Relaxed structures: GaS on MoTeS

In the stack, the two sheets are strained by up to about 3% to share a cell.

The stack (Ga24Mo13S37Te13), relaxed in r2SCAN+rVV10:
87
Lattice="12.2377 0 0 -6.1188 10.5981 0 0 0 25.3741" pbc="T T F"
Te 7.06 0.273 7.016
Te 3.766 1.087 7.017
Te 0.472 1.9 7.016
Te 9.413 2.716 7.015
Te 6.119 3.533 7.017
Te 2.827 4.348 7.013
Te -0.471 5.162 7.011
Te 8.47 5.978 7.016
Te 5.179 6.795 7.016
Te 1.883 7.611 7.012
Te -1.414 8.425 7.014
Te -4.707 9.239 7.018
Te 4.237 10.055 7.017
Mo 0 -0.001 8.893
Mo 8.942 0.814 8.891
Mo 5.647 1.632 8.892
Mo 2.356 2.447 8.889
Mo -0.94 3.256 8.887
Mo 8.003 4.074 8.891
Mo 4.711 4.894 8.89
Mo 1.413 5.707 8.883
Mo -1.885 6.52 8.885
Mo 7.061 7.337 8.892
Mo 3.766 8.155 8.889
Mo 0.467 8.97 8.886
Mo -2.827 9.785 8.891
S 7.055 0.272 10.348
S 0.478 1.902 10.346
S 9.417 2.712 10.348
S 2.829 4.355 10.338
S -0.468 5.158 10.331
S 8.473 5.972 10.346
S 5.177 6.799 10.349
S 1.877 7.613 10.334
S -1.418 8.421 10.339
S 3.767 1.09 10.351
S 6.121 3.534 10.352
S -4.708 9.238 10.353
S 4.234 10.057 10.351
S 2.346 0.172 13.758
S 8.469 0.172 13.76
S -0.715 1.941 13.759
S 5.411 1.939 13.755
S 2.347 3.695 13.766
S 8.467 3.703 13.755
S -0.715 5.475 13.777
S 5.407 5.465 13.761
S -3.767 7.244 13.758
S 2.354 7.234 13.772
S -0.702 9.002 13.763
S 5.412 8.996 13.752
Ga 0.301 0.168 14.852
Ga 6.423 0.171 14.856
Ga 3.376 1.928 14.857
Ga 9.489 1.934 14.858
Ga 0.312 3.706 14.86
Ga 6.434 3.707 14.856
Ga -2.763 5.469 14.857
Ga 3.363 5.464 14.859
Ga 0.314 7.235 14.864
Ga 6.432 7.231 14.855
Ga -2.743 9.01 14.855
Ga 3.379 9.01 14.856
Ga 0.304 0.169 17.293
Ga 6.424 0.17 17.294
Ga 3.372 1.933 17.293
Ga 9.489 1.934 17.293
Ga 0.313 3.705 17.294
Ga 6.432 3.705 17.293
Ga -2.757 5.468 17.294
Ga 3.364 5.467 17.295
Ga 0.312 7.233 17.295
Ga 6.431 7.232 17.292
Ga -2.745 9.006 17.293
Ga 3.374 9.005 17.293
S 2.346 0.169 18.39
S 8.466 0.169 18.392
S -0.71 1.937 18.391
S 5.409 1.938 18.393
S 2.35 3.699 18.393
S 8.469 3.7 18.394
S -0.713 5.469 18.39
S 5.407 5.468 18.391
S -3.769 7.238 18.391
S 2.351 7.237 18.391
S -0.709 9 18.394
S 5.411 8.999 18.393
